ZnIn4P4Se (R3m)

ZnIn4P4Se was built from CdIn4P4Se (R3m; itself a constructed crystal) by replacing Cd by Zn.

How was it computed?
HSE06: hybrid DFT (our DFT code), gave the structure
r2SCAN: meta-GGA DFT (our DFT code), relaxed for itself
RS-DDH+SOC: dielectric-dependent hybrid DFT (our DFT code), at the HSE06 geometry

Computing times, on virtual CPUs of a shared AMD EPYC server
Method | k-points | One run
HSE06 (our DFT code) | 4×4×4 | 1.8 min on 2 CPUs
r2SCAN (our DFT code) | 7×7×7 | 2.5 min on 1 CPU
r2SCAN+rVV10 (our DFT code) | 7×7×7 | 1.9 min on 1 CPU
RS-DDH+SOC (our DFT code) | 4×4×4 | 10 min on 8 CPUs
One run is the wall time to compute the 10-atom cell from scratch, at fixed geometry with those k-points, plus any analysis of its bands, orbitals and charges, which differs between methods. One run of RS-DDH+SOC (our DFT code) leaves out the run for its permittivity. Semilocal runs correct the energies, forces and stresses of HSE06 (our DFT code) for a coarse k-mesh, and a single run's time leaves them out.

The formation energy's elemental references include orthorhombic P. RS-DDH is a range-separated dielectric-dependent hybrid on PBE, with a quarter of exact exchange within the Thomas-Fermi range and a share 1/ε∞ beyond it. By the cell's electronic permittivity in r2SCAN, 1/ε∞ is 11.0%. The HSE06 k-mesh is coarse, which can put its gap about 0.05 eV off.

Where are the atoms?
The crystal is trigonal (R3m). Its primitive cell in POSCAR format:
ZnIn4P4Se
1.0
3.5988 2.0778 0
-3.5988 2.0778 0
1.1996 -2.0778 16.9155
P Se Zn In
4 1 1 4
Direct
0.0453 0.0907 0.136
0.2473 0.4945 0.7418
0.4459 0.8919 0.3378
0.8466 0.6931 0.5397
0.6487 0.2974 0.9461
0.9993 0.9986 0.9979
0.1965 0.393 0.5895
0.3952 0.7904 0.1856
0.5969 0.1939 0.7908
0.7958 0.5917 0.3875

What does the calculation predict?
Property | HSE06 | r2SCAN | RS-DDH+SOC
Band gap (eV) | 1.34 | 0.98 | 1.16
Formation energy (eV/atom) | −0.431 | −0.458 | n/a
Volume per atom (Å³) | 25.30 | 25.26 | n/a
Harmonic-mean electron mass (m_e) | n/a | 0.085 | n/a
Harmonic-mean hole mass (m_e) | n/a | 0.21 | n/a

In HSE06 the gap is direct. PBEsol in our DFT code disagrees on the band gap, giving 0.51 eV. Local-orbital LDA in the program SIESTA disagrees on the band gap, giving 0.63 eV.

What is known of its stability?
At 0 K, HSE06 finds no imaginary vibration at the zone centre.